Relaxed structures from a DFT study of Mn substituting for Al at the Σ3 (112)[1-10] symmetric tilt grain boundary in CsCl-type NiAl

They can include metastable forms and reference structures, such as a clean host or a free molecule. Learned potentials proposed many of the starting structures, and made any amorphous part.

A bicrystal and its third vector (Al87MnNi88, net moment 4.7 μB), relaxed in r2SCAN:
176
Lattice="8.0999 4.9602 -0.0063 -8.0999 4.9602 -0.0063 0 -0.0332 25.9714" pbc="T T T"
Al -1.013 0.851 0.005
Ni -5.064 3.336 0.005
Ni -1.013 3.336 0.005
Ni 3.038 3.336 -0.001
Al -5.063 5.81 -0.008
Al -1.012 5.811 -0.003
Al 3.037 5.811 -0.002
Ni -1.012 8.297 0
Al -3.038 2.495 1.31
Al 1.012 2.495 1.304
Ni -7.088 4.941 1.267
Ni -3.038 4.941 1.265
Ni 1.012 4.941 1.259
Ni 5.063 4.941 1.267
Al -3.038 7.455 1.304
Al 1.013 7.455 1.304
Ni -5.063 6.62 2.346
Ni -1.013 1.66 2.357
Al -5.062 4.151 2.39
Al -1.013 4.151 2.389
Al 3.037 4.15 2.383
Ni -1.013 6.621 2.352
Ni 3.038 6.62 2.352
Al -1.013 9.111 2.385
Al 1.011 0.84 3.562
Ni -3.037 3.338 3.587
Ni 1.012 3.338 3.581
Ni 5.062 3.338 3.589
Al -3.038 5.8 3.559
Al 1.012 5.8 3.56
Al 5.063 5.8 3.562
Ni 1.013 8.298 3.582
Al -1.013 2.495 4.734
Al 3.036 2.495 4.726
Ni -5.062 4.981 4.729
Ni -1.013 4.982 4.735
Ni 3.036 4.981 4.735
Ni 7.087 4.98 4.74
Al -1.013 7.456 4.727
Al 3.039 7.455 4.726
Ni 1.011 1.674 5.886
Al -3.036 4.146 5.919
Al 1.01 4.146 5.913
Al 5.062 4.146 5.92
Ni -3.038 6.634 5.881
Ni 1.013 6.635 5.881
Ni 5.063 6.634 5.886
Al 1.012 9.107 5.913
Al -1.013 0.815 7.079
Ni -5.059 3.289 7.1
Ni -1.013 3.287 7.108
Ni 3.034 3.289 7.094
Al -5.063 5.778 7.062
Al -1.013 5.778 7.067
Al 3.037 5.778 7.069
Ni -1.013 8.25 7.102
Ni 1.01 4.946 8.249
Al -3.039 7.428 8.249
Al 1.014 7.428 8.248
Al -3.038 2.468 8.26
Al 1.012 2.468 8.254
Ni -7.087 4.941 8.256
Ni -3.036 4.945 8.255
Ni 5.061 4.941 8.256
Ni -1.013 1.625 9.408
Al -5.055 4.13 9.424
Al -1.013 4.127 9.427
Al 3.03 4.13 9.419
Ni -5.06 6.591 9.394
Ni -1.013 6.59 9.391
Ni 3.034 6.591 9.401
Al -1.013 9.076 9.442
Al 1.016 0.816 10.596
Ni -3.04 3.308 10.628
Ni 1.014 3.307 10.622
Ni 5.041 3.312 10.605
Al -3.023 5.788 10.614
Al 0.998 5.788 10.614
Al 5.058 5.775 10.596
Ni 1.034 8.273 10.598
Al -1.013 2.481 11.681
Al 3.035 2.468 11.68
Ni -5.061 4.98 11.718
Ni -1.013 4.959 11.728
Ni 3.036 4.98 11.724
Ni 7.088 5.027 11.727
Mn -1.013 7.446 11.745
Al 3.039 7.428 11.68
Ni 1.009 1.592 12.983
Al -3.038 4.077 12.992
Al 1.012 4.077 12.986
Al 5.063 4.068 12.976
Ni -3.085 6.536 13.015
Ni 1.055 6.536 13.015
Ni 5.061 6.553 12.983
Al 1.01 9.028 12.969
Ni -5.065 4.923 14.241
Ni 3.038 4.923 14.248
Ni 7.086 4.89 14.228
Al -1.014 2.392 14.293
Al 3.026 2.41 14.294
Ni -1.014 4.911 14.253
Al -1.014 7.346 14.285
Al 3.046 7.37 14.294
Ni -3.032 3.243 15.345
Ni 1.004 3.243 15.339
Ni 5.055 3.247 15.341
Ni 1.017 8.208 15.334
Al 1.008 0.752 15.365
Al -3.04 5.713 15.379
Al 1.013 5.713 15.379
Al 5.066 5.712 15.365
Al 3.035 4.063 16.548
Al -1.013 9.016 16.541
Ni -1.014 1.558 16.575
Al -5.062 4.063 16.554
Al -1.013 4.058 16.558
Ni -5.069 6.527 16.565
Ni -1.014 6.522 16.573
Ni 3.041 6.527 16.571
Al -3.036 2.404 17.72
Al 1.009 2.404 17.714
Ni -7.091 4.879 17.725
Ni -3.037 4.877 17.732
Ni 1.012 4.877 17.725
Ni 5.065 4.878 17.725
Al -3.039 7.365 17.712
Al 1.013 7.365 17.712
Al -1.013 0.753 18.906
Ni -5.062 3.224 18.875
Ni -1.013 3.226 18.883
Ni 3.036 3.225 18.868
Al -5.065 5.713 18.893
Al -1.013 5.714 18.901
Al 3.039 5.713 18.899
Ni -1.013 8.184 18.867
Ni 1.01 1.611 20.086
Al -3.039 4.082 20.064
Al 1.013 4.082 20.057
Al 5.062 4.081 20.06
Ni -3.039 6.571 20.084
Ni 1.012 6.571 20.084
Ni 5.063 6.571 20.086
Al 1.012 9.042 20.054
Al 3.037 2.43 21.241
Ni -5.064 4.915 21.225
Ni -1.014 4.915 21.232
Ni 3.038 4.915 21.232
Ni 7.087 4.915 21.23
Al -1.013 7.39 21.24
Al 3.037 7.39 21.241
Al -1.013 2.429 21.25
Al 1.012 0.774 22.407
Ni -3.038 3.271 22.394
Ni 1.013 3.271 22.388
Ni 5.062 3.272 22.392
Al -3.039 5.734 22.407
Al 1.012 5.734 22.406
Al 5.062 5.734 22.407
Ni 1.012 8.232 22.386
Ni -1.013 1.593 23.623
Al -5.063 4.084 23.591
Al -1.013 4.084 23.591
Al 3.038 4.084 23.585
Ni -5.063 6.554 23.609
Ni -1.012 6.553 23.614
Ni 3.038 6.554 23.615
Al -1.013 9.043 23.584
Al -3.038 2.428 24.671
Al 1.012 2.429 24.664
Ni -7.088 4.874 24.714
Ni -3.038 4.875 24.713
Ni 1.012 4.875 24.706
Ni 5.063 4.874 24.714
Al -3.037 7.388 24.663
Al 1.012 7.388 24.663
